Relaxed structures from a DFT study of these cases:
- an O vacancy with 2 N in place of 2 O beside it near the interface of amorphous HfO2 on amorphous InGaZn4O7
- an O vacancy near the interface of amorphous HfO2 on amorphous InGaZn4O7

They can include metastable forms and reference structures, such as a clean host or a free molecule. Learned potentials proposed many of the starting structures, and made any amorphous part.

A periodic cell (Ga11Hf40In11N2O154Zn44, charge +3, net moment 1 μB), relaxed in r2SCAN:
262
Lattice="11 0 0 0 11 0 0 0 26.5684" pbc="T T T"
O 4.417 8.62 0.032
O 2.982 6.453 0.585
O 10.964 7.134 0.568
In 1.4 2.57 0.86
O 6.763 8.963 0.899
O 9.693 9.491 0.903
Zn 0.068 10.838 1.007
Zn 7.333 7.111 1.11
O 1.879 10.036 1.07
O 6.15 5.568 1.321
Zn 2.838 8.395 1.277
Zn 5.887 1.795 1.449
O 1.285 4.535 1.457
O 5.165 10.984 1.496
In 7.963 10.496 1.623
Zn 4.366 5.966 1.937
Zn 3.286 0.076 2.037
O 10.787 1.578 2.011
Zn 10.129 7.904 2.207
O 7.72 1.436 2.325
O 2.542 1.831 2.461
O 5.266 3.272 2.511
Zn 5.511 9.148 2.457
O 8.826 4.111 2.654
Zn 6.849 4.328 2.683
O 4.164 7.84 2.732
Ga 9.228 2.351 2.781
O 8.373 7.247 2.795
Zn 1.402 5.197 3.221
O 3.384 5.462 3.615
O 6.986 9.933 3.582
Zn 0.906 1.808 3.727
In 3.64 3.203 3.728
O 0.029 6.483 3.686
O 10.206 9.141 3.925
O 3.866 10.567 3.914
In 8.958 5.68 4.112
Zn 5.669 0.194 4.349
O 1.629 3.52 4.393
Ga 3.6 7.166 4.425
O 9.873 1.839 4.508
O 2.109 8.34 4.545
Zn 8.149 8.673 4.489
O 6.997 4.819 4.59
Zn 10.064 10.902 4.732
Ga 0.336 7.919 4.817
O 4.923 2.052 5.029
O 1.165 0.278 5.126
Ga 2.654 10.034 5.135
Zn 6.273 3.33 5.5
O 4.941 7.404 5.627
O 8.122 7.146 5.689
Zn 0.903 4.621 5.87
O 9.91 4.914 5.864
Zn 6.383 6.142 5.958
Zn 9.449 3.014 6.098
O 8.832 10.325 6.117
O 5.914 10.798 6.332
O 2.112 5.965 6.48
O 10.922 7.909 6.595
Zn 4.554 1.219 6.748
Ga 1.054 1.305 6.698
O 7.679 2.338 6.744
Zn 5.255 8.948 6.758
O 3.285 9.58 6.816
Ga 7.587 0.414 6.905
O 0.33 2.955 6.909
O 5.382 4.582 6.911
In 9.363 6.523 7.311
O 2.738 1.113 7.424
Zn 3.646 5.261 7.396
Zn 10.109 9.535 7.452
O 10.957 0.307 7.824
Zn 1.551 7.286 7.884
O 7.778 5.332 8.15
O 6.254 8.182 8.327
In 6.595 3.549 8.403
Ga 2.532 10.34 8.387
O 5.187 1.956 8.48
Zn 0.706 4.005 8.576
O 7.545 0.091 8.713
O 10.896 5.801 8.697
O 2.665 4.014 8.827
O 3.391 6.76 8.919
O 9.327 8.381 8.862
O 1.303 9.016 8.873
Zn 3.26 2.217 9.192
Zn 4.533 8.22 9.406
Ga 0.158 1.02 9.532
O 4.102 10.123 9.488
Zn 5.622 0.433 9.576
In 6.734 6.328 9.624
O 1.953 0.662 9.818
O 10.896 2.771 9.826
In 7.551 9.214 9.827
O 5.46 4.652 10.075
Zn 8.182 1.13 10.293
O 7.536 2.925 10.42
In 3.402 5.261 10.401
Ga 10.286 6.085 10.41
In 10.825 9.103 10.472
O 9.917 0.164 10.594
O 5.957 7.861 10.845
O 8.441 6.129 10.914
O 4.09 1.803 11.056
O 6.701 10.889 11.121
O 0.437 7.26 11.23
Zn 5.737 3.068 11.361
In 3.22 10.793 11.363
O 8.835 8.946 11.541
Zn 0.564 3.151 11.582
Zn 8.553 4.174 11.57
O 10.464 4.707 11.665
O 2.303 4.225 11.906
O 1.36 9.872 11.961
O 3.759 6.411 12.15
Zn 2.135 8 12.227
O 3.907 9.088 12.357
Zn 9.082 10.697 12.412
Zn 2.943 2.44 12.467
Ga 5.085 7.646 12.516
Zn 8.306 7.396 12.574
O 1.005 1.865 12.96
Zn 6.359 10.948 13.101
Zn 0.148 5.729 13.159
N 5.721 3.349 13.271
N 8.017 1.067 13.397
O 6.538 6.902 13.406
O 8.39 4.164 13.523
Zn 2.907 5.255 13.519
O 4.529 0.506 13.623
Zn 0.932 10.826 13.684
O 1.541 6.984 13.774
Zn 6.539 4.971 13.879
O 10.132 9.939 13.884
O 9.599 6.794 13.963
O 3.002 2.958 14.35
O 7.085 9.451 14.286
Zn 3.841 9.839 14.316
Ga 8.573 2.552 14.434
Zn 10.98 8.216 14.437
O 10.944 4.409 14.691
O 4.458 8.027 14.783
Hf 4.748 2.257 14.878
O 1.994 9.374 14.913
Hf 0.938 2.614 14.982
O 1.357 0.72 15.439
Hf 9.304 5.377 15.442
O 3.053 5.543 15.399
Hf 8.737 10.043 15.401
O 9.997 1.929 15.484
Hf 6.452 7.777 15.501
O 7.259 5.824 15.597
Hf 2.525 7.467 15.706
O 8.165 3.575 16.072
O 5.11 3.843 16.119
O 0.58 7.41 16.216
O 8.459 8.204 16.179
O 7.778 0.544 16.349
O 4.954 0.992 16.372
O 10.441 9.734 16.477
O 1.793 3.249 16.73
Hf 1.414 10.335 16.919
O 5.418 6.65 17.037
O 5.936 9.173 16.962
Hf 3.355 4.558 17.14
O 9.664 5.91 17.337
O 2.885 8.862 17.267
Hf 8.898 2.061 17.416
Hf 6.564 4.826 17.392
Hf 10.213 7.942 17.611
Hf 6.061 0.131 17.68
O 2.144 0.75 18.071
O 2.909 6.303 18.053
O 10.42 0.912 18.185
Hf 4.557 8.079 18.18
O 10.279 3.421 18.259
Hf 1.044 2.307 18.505
O 7.662 3.368 18.544
O 4.925 4.367 18.528
O 0.347 9.5 18.697
O 7.8 0.696 18.82
O 7.548 6.02 18.845
O 8.761 8.816 18.874
O 4.877 10.01 18.944
O 2.412 3.858 19.106
O 5.337 1.609 19.285
Hf 9.222 4.892 19.294
O 0.461 7.075 19.32
Hf 9.548 10.645 19.611
O 5.643 7.559 19.815
Hf 1.865 5.737 19.988
Hf 4.274 3.28 20.1
Hf 7.7 7.721 20.212
Hf 1.181 8.809 20.386
O 0.873 1.991 20.503
Hf 7.305 2.088 20.496
O 2.874 7.58 20.521
Hf 4.495 0.037 20.573
O 10.991 4.721 20.616
O 2.541 10.332 20.604
O 9.176 1.276 20.804
O 8.649 3.745 20.86
O 9.063 6.456 20.861
O 5.95 3.56 21.11
O 3.565 5.01 21.141
O 0.008 10.405 21.092
O 3.484 1.699 21.244
O 8.483 9.606 21.283
O 6.36 0.463 21.358
Hf 10.327 2.784 21.549
Hf 4.741 7.465 21.662
Hf 1.73 0.7 21.912
O 4.814 9.51 21.915
O 0.013 8.034 22.065
O 6.818 8.001 22.098
O 1.422 5.981 22.252
Hf 10.264 5.933 22.413
O 5.759 5.955 22.624
O 7.563 2.397 22.747
Hf 6.751 10.013 22.693
O 10.931 1.218 22.932
O 1.769 3.243 22.909
Hf 10 9.889 22.882
Hf 6.55 4.13 22.993
Hf 2.969 4.709 23.077
O 1.662 9.758 23.088
O 10.384 3.991 23.188
O 3.584 7.345 23.334
O 8.311 5.467 23.451
Hf 1.557 7.726 23.494
O 4.643 3.54 23.64
O 8.383 10.905 23.602
O 8.893 8.282 23.764
O 2.399 1.006 23.869
Hf 7.164 7.11 24.085
O 5.76 0.593 24.229
Hf 0.618 2.492 24.496
O 10.969 6.725 24.479
O 6.139 8.896 24.464
Hf 7.709 1.492 24.655
Hf 4.083 1.913 24.838
Zn 9.187 4.15 24.846
O 2.455 5.7 24.782
O 10.809 9.703 24.808
O 9.549 2.184 25.038
O 7.265 3.611 25.035
O 5.653 6.096 25.215
Hf 1.884 10.428 25.168
O 2.144 8.374 25.324
Hf 3.954 7.133 25.417
O 2.465 2.938 25.63
O 0.023 4.107 25.734
Hf 9.866 8.115 25.669
O 3.732 0.093 25.796
O 8.195 7.025 25.909
O 0.776 0.961 26.031
Hf 5.604 10.187 26.028
O 7.326 0.359 26.32
O 5.275 2.629 26.332
Zn 5.978 4.452 26.285
Hf 1.111 5.687 26.373

A periodic cell (Ga11Hf40In11N2O154Zn44, charge +1, net moment 1 μB), relaxed in r2SCAN:
262
Lattice="11 0 0 0 11 0 0 0 26.5684" pbc="T T T"
O 4.415 8.621 0.047
O 2.981 6.453 0.593
O 10.965 7.132 0.581
In 1.438 2.58 0.833
O 6.787 8.963 0.878
O 9.7 9.502 0.911
Zn 0.085 10.839 1.012
Zn 7.338 7.102 1.096
O 1.871 10.016 1.161
O 6.159 5.558 1.327
Zn 2.832 8.381 1.276
Zn 5.88 1.798 1.431
O 1.306 4.535 1.457
O 5.173 10.974 1.515
In 7.964 10.514 1.601
Zn 4.377 5.964 1.926
Zn 3.295 0.069 2.039
O 10.809 1.594 2.009
Zn 10.132 7.916 2.199
O 7.736 1.441 2.336
O 2.564 1.841 2.45
Zn 5.528 9.142 2.424
O 5.303 3.258 2.554
O 8.846 4.114 2.663
Zn 6.869 4.33 2.682
O 4.191 7.834 2.737
Ga 9.247 2.353 2.775
O 8.383 7.246 2.796
Zn 1.422 5.194 3.216
O 3.397 5.462 3.621
O 6.999 9.93 3.571
Zn 0.928 1.81 3.706
In 3.659 3.201 3.727
O 0.045 6.467 3.701
O 10.223 9.133 3.925
O 3.874 10.573 3.925
In 8.97 5.683 4.116
Zn 5.683 0.187 4.333
O 1.647 3.514 4.402
Ga 3.632 7.167 4.42
O 9.888 1.84 4.508
Zn 8.153 8.662 4.465
O 7.017 4.822 4.604
O 2.128 8.327 4.553
Zn 10.075 10.901 4.717
Ga 0.351 7.911 4.814
O 4.934 2.039 5.033
O 1.175 0.275 5.108
Ga 2.661 10.028 5.131
Zn 6.277 3.326 5.484
O 4.951 7.392 5.649
O 8.131 7.154 5.691
Zn 0.905 4.62 5.869
O 9.912 4.913 5.873
Zn 6.4 6.132 5.982
Zn 9.454 3.012 6.091
O 8.847 10.332 6.107
O 5.927 10.784 6.328
O 2.113 5.949 6.511
O 10.933 7.905 6.59
Zn 4.564 1.202 6.738
Ga 1.067 1.307 6.675
O 7.685 2.337 6.739
Zn 5.259 8.941 6.776
O 3.29 9.577 6.814
Ga 7.597 0.412 6.898
O 0.336 2.95 6.909
O 5.375 4.566 6.911
In 9.362 6.532 7.318
O 2.747 1.116 7.406
Zn 3.651 5.252 7.425
Zn 10.113 9.532 7.44
O 10.985 0.293 7.799
Zn 1.561 7.282 7.885
O 7.749 5.352 8.135
In 6.597 3.546 8.402
O 6.248 8.183 8.351
Ga 2.536 10.339 8.38
O 5.191 1.952 8.466
Zn 0.715 3.997 8.579
O 7.566 0.088 8.702
O 10.885 5.782 8.693
O 2.669 4.02 8.847
O 9.327 8.367 8.839
O 3.401 6.758 8.949
O 1.312 9.005 8.861
Zn 3.27 2.221 9.182
Zn 5.636 0.428 9.549
Ga 0.171 1.006 9.509
Zn 4.535 8.222 9.46
O 4.11 10.127 9.47
In 6.723 6.321 9.648
O 1.968 0.665 9.796
O 10.906 2.752 9.82
In 7.554 9.21 9.83
O 5.452 4.642 10.083
Zn 8.179 1.114 10.321
O 7.535 2.918 10.404
In 3.399 5.267 10.44
Ga 10.279 6.055 10.408
O 9.929 0.129 10.54
In 10.839 9.072 10.46
O 8.439 6.097 10.911
O 5.95 7.84 10.879
O 4.094 1.82 11.041
O 6.697 10.885 11.092
O 0.444 7.224 11.22
Zn 5.746 3.063 11.375
In 3.241 10.804 11.352
O 8.849 8.917 11.519
Zn 0.562 3.119 11.589
Zn 8.551 4.142 11.589
O 10.46 4.674 11.652
O 2.285 4.227 11.918
O 1.376 9.865 11.901
O 3.759 6.39 12.212
Zn 2.145 8.023 12.246
O 3.916 9.091 12.319
Zn 9.16 10.693 12.372
Zn 2.95 2.434 12.466
Zn 8.301 7.382 12.569
Ga 5.082 7.643 12.587
O 1.034 1.84 12.955
Zn 6.436 0.045 13.083
Zn 0.173 5.718 13.125
N 5.744 3.344 13.284
O 6.568 6.87 13.402
O 8.409 4.09 13.534
O 4.569 0.564 13.578
N 8.174 0.835 13.589
Zn 2.911 5.206 13.575
Zn 0.966 10.782 13.668
O 1.5 7.026 13.781
O 10.208 9.853 13.829
Zn 6.567 4.959 13.904
O 9.571 6.705 13.953
O 3.019 3.006 14.331
O 6.992 9.434 14.268
Zn 3.967 9.892 14.294
Ga 8.563 2.438 14.4
Zn 10.872 8.148 14.427
O 0.022 4.421 14.651
O 4.495 8.017 14.691
O 2.128 9.461 14.839
Hf 4.753 2.277 14.897
Hf 0.956 2.608 14.995
Hf 8.67 10.259 15.222
O 1.329 0.713 15.427
Hf 9.303 5.254 15.411
O 10.016 2.011 15.549
O 2.995 5.596 15.451
Hf 6.496 7.802 15.504
O 7.284 5.837 15.61
Hf 2.562 7.562 15.618
O 8.101 3.553 16.061
O 5.084 3.871 16.118
O 8.454 8.31 16.086
O 0.635 7.736 16.247
O 7.725 0.598 16.41
O 4.924 0.978 16.364
O 10.303 9.94 16.455
O 1.83 3.239 16.729
Hf 1.351 10.277 16.86
O 5.39 6.642 17.015
O 5.918 9.164 16.962
Hf 3.355 4.596 17.188
O 9.713 5.991 17.216
O 2.92 8.847 17.237
Hf 8.871 2.08 17.435
Hf 6.571 4.828 17.387
Hf 10.036 8.074 17.465
Hf 6.041 0.131 17.693
O 2.055 0.693 18.029
O 10.299 3.486 18.207
O 2.961 6.297 18.197
Hf 4.549 8.049 18.19
O 10.367 0.976 18.267
Hf 1.03 2.293 18.493
O 7.663 3.387 18.549
O 4.943 4.357 18.54
O 0.268 9.48 18.659
O 7.59 6.046 18.786
O 7.764 0.705 18.866
O 8.682 8.847 18.858
O 4.885 9.981 18.966
O 2.416 3.841 19.11
O 5.302 1.596 19.277
Hf 9.258 4.92 19.279
O 0.479 7.051 19.395
Hf 9.513 10.657 19.621
O 5.633 7.52 19.835
Hf 1.867 5.738 20.033
Hf 4.271 3.273 20.115
Hf 7.686 7.736 20.23
Hf 1.135 8.789 20.361
O 0.858 1.979 20.489
Hf 7.306 2.096 20.524
Hf 4.475 0.027 20.577
O 10.988 4.711 20.638
O 2.841 7.581 20.618
O 2.519 10.33 20.591
O 9.168 1.279 20.841
O 8.675 3.755 20.823
O 9.064 6.473 20.836
O 5.952 3.568 21.116
O 10.988 10.389 21.08
O 3.473 1.695 21.247
O 3.541 4.957 21.199
O 8.467 9.602 21.284
O 6.334 0.478 21.374
Hf 10.336 2.795 21.563
Hf 4.727 7.468 21.692
Hf 1.715 0.697 21.907
O 4.8 9.517 21.922
O 6.805 8.013 22.115
O 10.998 8.026 22.082
O 1.409 5.95 22.296
Hf 10.226 5.929 22.419
O 7.57 2.419 22.737
O 5.73 5.963 22.653
Hf 6.727 10.034 22.717
O 1.664 3.173 22.849
O 10.906 1.169 22.931
Hf 9.989 9.914 22.89
Hf 6.542 4.144 23.023
Hf 2.889 4.613 23.102
O 1.642 9.751 23.089
O 10.329 3.989 23.211
O 8.294 5.532 23.378
O 3.593 7.421 23.374
Hf 1.558 7.714 23.485
O 4.614 3.52 23.633
O 8.362 10.919 23.593
O 8.882 8.31 23.791
O 2.398 0.988 23.862
Hf 7.164 7.11 24.09
O 5.747 0.582 24.235
Hf 0.548 2.452 24.512
O 10.964 6.727 24.495
O 6.128 8.903 24.477
Hf 7.742 1.537 24.66
O 2.46 5.706 24.776
O 10.795 9.728 24.821
Hf 4.093 1.901 24.859
Zn 9.185 4.174 24.909
O 7.257 3.651 25.003
O 9.561 2.115 25.065
Hf 1.879 10.419 25.14
O 5.653 6.113 25.24
O 2.112 8.369 25.339
Hf 3.957 7.139 25.417
O 2.424 2.967 25.557
Hf 9.872 8.12 25.664
O 3.714 0.073 25.813
O 0.015 4.11 25.757
O 8.217 7.002 25.911
Hf 5.599 10.197 26.023
O 0.816 0.948 26.062
O 7.3 0.397 26.329
Zn 5.956 4.42 26.28
O 5.176 2.618 26.359
Hf 1.108 5.69 26.362

A periodic cell (Ga11Hf40In11N2O154Zn44, charge +2), relaxed in r2SCAN:
262
Lattice="11 0 0 0 11 0 0 0 26.5684" pbc="T T T"
O 4.426 8.595 0.018
O 2.988 6.428 0.594
O 10.965 7.11 0.562
In 1.49 2.563 0.831
O 6.79 8.958 0.884
O 9.728 9.487 0.912
Zn 0.11 10.83 1.04
Zn 7.357 7.102 1.104
O 1.903 10.001 1.125
O 6.184 5.55 1.302
Zn 2.873 8.369 1.293
Zn 5.887 1.791 1.451
O 1.322 4.512 1.452
O 5.187 10.965 1.498
In 7.989 10.505 1.592
Zn 4.406 5.942 1.931
O 10.853 1.587 2.002
Zn 3.316 0.051 2.061
Zn 10.166 7.907 2.208
O 7.774 1.446 2.289
O 2.605 1.833 2.45
O 5.328 3.274 2.541
Zn 5.556 9.149 2.459
O 8.888 4.115 2.637
Zn 6.909 4.333 2.675
O 4.227 7.822 2.721
Ga 9.284 2.352 2.755
O 8.414 7.236 2.784
Zn 1.457 5.187 3.216
O 3.431 5.459 3.619
O 7.045 9.935 3.566
Zn 0.96 1.816 3.72
In 3.703 3.194 3.744
O 0.09 6.488 3.668
O 10.261 9.142 3.932
O 3.923 10.546 3.928
In 9.022 5.672 4.109
Zn 5.726 0.168 4.368
O 1.694 3.52 4.401
Ga 3.684 7.161 4.423
O 9.934 1.843 4.486
O 2.182 8.324 4.545
Zn 8.186 8.648 4.451
O 7.072 4.816 4.591
Zn 10.107 10.911 4.724
Ga 0.402 7.917 4.806
O 4.988 2.025 5.031
O 1.238 0.281 5.119
Ga 2.71 10.019 5.152
Zn 6.321 3.328 5.476
O 5.024 7.408 5.619
O 8.208 7.149 5.672
Zn 0.989 4.624 5.896
O 9.997 4.908 5.852
Zn 6.464 6.134 5.986
Zn 9.53 3.007 6.085
O 8.893 10.373 6.135
O 5.969 10.757 6.338
O 2.195 5.951 6.556
O 0.024 7.908 6.59
Ga 1.152 1.293 6.7
O 7.762 2.331 6.737
Zn 4.641 1.2 6.761
Zn 5.251 8.915 6.834
O 3.312 9.555 6.843
Ga 7.615 0.414 6.933
O 0.409 2.935 6.908
O 5.434 4.569 6.882
In 9.448 6.527 7.303
O 2.829 1.109 7.448
Zn 10.19 9.544 7.394
Zn 3.725 5.229 7.481
O 0.108 0.256 7.827
Zn 1.672 7.303 7.907
O 7.8 5.379 8.073
O 5.318 1.961 8.434
In 6.697 3.551 8.361
O 6.217 8.149 8.381
Ga 2.624 10.345 8.433
Zn 0.816 3.966 8.586
O 10.926 5.724 8.699
O 9.365 8.373 8.748
O 7.54 0.088 8.753
O 2.76 4.003 8.867
O 1.428 8.98 8.939
O 3.5 6.725 9.05
Zn 3.384 2.211 9.189
Ga 0.247 0.975 9.55
O 4.218 10.195 9.517
In 6.749 6.331 9.592
Zn 5.681 0.534 9.72
Zn 4.504 8.254 9.721
In 7.582 9.174 9.697
O 10.976 2.733 9.831
O 2.045 0.659 9.868
O 5.563 4.621 9.982
Zn 8.357 1.137 10.28
O 7.647 2.9 10.44
Ga 10.319 5.95 10.409
In 10.802 9.092 10.415
O 9.968 0.096 10.521
In 3.545 5.223 10.5
O 8.468 5.962 10.866
O 6.135 7.834 10.944
O 4.305 1.808 10.95
O 0.357 7.226 11.196
Zn 5.814 3.142 11.315
O 6.945 10.981 11.274
O 8.847 8.719 11.374
In 3.191 10.673 11.431
Zn 0.71 3.119 11.56
Zn 8.621 4.087 11.659
O 10.53 4.634 11.738
O 3.733 8.601 11.735
O 2.395 4.17 11.886
O 1.274 9.857 11.941
Zn 1.927 7.999 12.106
Zn 3.17 2.391 12.437
O 4.446 5.871 12.418
Zn 8.322 7.194 12.448
Zn 8.469 10.177 12.494
Ga 5.08 7.617 12.591
Zn 6.093 0.382 13.014
O 1.131 1.835 12.966
Zn 0.204 5.722 13.196
O 4.1 0.425 13.272
N 5.697 3.285 13.262
O 6.663 7.066 13.507
O 8.362 4.288 13.61
Zn 3.097 5.14 13.621
O 1.768 6.801 13.593
Zn 0.807 10.879 13.594
Zn 6.408 5.08 13.69
O 9.971 10.119 13.797
N 6.511 2.135 13.864
O 9.634 6.753 13.917
O 7.207 10.105 14.047
O 2.995 3.131 14.314
O 4.529 8.254 14.529
Ga 8.149 2.698 14.568
Zn 10.379 8.377 14.682
O 10.895 4.34 14.762
O 2.007 9.627 14.834
Zn 3.949 10.175 14.787
Hf 1.063 2.693 14.908
Hf 4.745 2.344 14.97
O 9.456 1.617 15.305
Hf 9.273 5.386 15.441
Hf 2.457 7.638 15.369
Hf 8.691 10.46 15.411
Hf 6.452 7.784 15.537
O 1.033 0.866 15.551
O 3.119 5.731 15.563
O 7.246 5.866 15.665
O 8.347 8.438 15.832
O 0.565 7.487 16.048
O 4.626 0.625 16.081
O 8.167 3.691 16.233
O 5.083 3.77 16.245
O 10.385 9.732 16.436
O 7.43 0.684 16.454
O 1.854 3.317 16.728
O 5.848 9.182 16.933
Hf 1.354 10.375 16.882
O 5.377 6.654 17.012
O 2.854 8.806 17.113
Hf 3.342 4.685 17.258
O 9.68 6.003 17.329
Hf 6.578 4.854 17.446
Hf 8.766 2.047 17.474
Hf 5.827 0.139 17.652
Hf 10.365 7.917 17.695
O 2.107 0.766 18.042
O 10.325 0.912 18.128
O 10.226 3.429 18.216
Hf 4.445 8.006 18.181
O 3.008 6.333 18.396
Hf 1.005 2.332 18.458
O 7.595 3.335 18.628
O 4.929 4.408 18.592
O 0.409 9.53 18.668
O 7.541 6.014 18.835
O 8.809 8.751 18.796
O 7.706 0.637 18.868
O 4.732 9.953 18.932
O 2.371 3.87 19.13
O 5.171 1.567 19.16
Hf 9.218 4.893 19.321
O 0.484 7.101 19.298
Hf 9.486 10.643 19.603
O 5.607 7.563 19.814
Hf 4.243 3.269 20.119
Hf 1.842 5.712 20.131
Hf 7.684 7.753 20.207
O 0.832 1.972 20.441
Hf 1.156 8.835 20.431
Hf 7.312 2.084 20.531
Hf 4.433 0.021 20.564
O 10.974 4.729 20.595
O 2.488 10.36 20.616
O 9.187 1.311 20.764
O 9.046 6.485 20.846
O 2.775 7.583 20.756
O 8.657 3.767 20.876
O 5.923 3.52 21.114
O 10.943 10.39 21.078
O 3.5 4.915 21.238
O 8.422 9.607 21.193
O 6.29 0.486 21.327
O 3.467 1.697 21.256
Hf 10.348 2.813 21.568
Hf 4.739 7.455 21.694
Hf 1.69 0.74 21.924
O 4.778 9.515 21.906
O 0.014 7.991 22.05
O 6.802 8.023 22.104
O 1.385 5.884 22.318
Hf 10.164 5.967 22.499
O 5.759 5.942 22.602
O 7.564 2.39 22.723
Hf 6.692 10.046 22.692
O 1.6 3.088 22.787
O 10.87 1.169 22.918
Hf 10.003 9.878 22.904
Hf 6.53 4.12 23.023
Hf 2.835 4.524 23.138
O 1.586 9.729 23.068
O 10.317 4.004 23.213
O 8.277 5.508 23.406
O 3.634 7.416 23.392
Hf 1.598 7.678 23.458
O 4.599 3.498 23.618
O 8.36 10.884 23.55
O 8.935 8.239 23.728
O 2.39 0.954 23.864
Hf 7.158 7.112 24.08
O 5.751 0.572 24.206
Hf 0.52 2.419 24.529
O 10.972 6.723 24.474
O 6.168 8.913 24.46
Hf 7.743 1.501 24.648
O 2.449 5.691 24.762
O 10.769 9.745 24.83
Hf 4.105 1.869 24.856
Zn 9.173 4.143 24.925
O 7.248 3.607 24.992
O 9.556 2.087 25.074
O 5.662 6.08 25.202
Hf 1.881 10.391 25.153
O 2.104 8.342 25.316
Hf 3.961 7.097 25.426
O 2.42 2.981 25.492
O 0.008 4.096 25.748
Hf 9.886 8.11 25.669
O 3.724 0.048 25.795
O 8.211 7.036 25.894
Hf 5.611 10.172 26.031
O 0.838 0.941 26.066
O 7.321 0.359 26.298
Zn 5.965 4.393 26.285
O 5.165 2.593 26.358
Hf 1.113 5.666 26.37
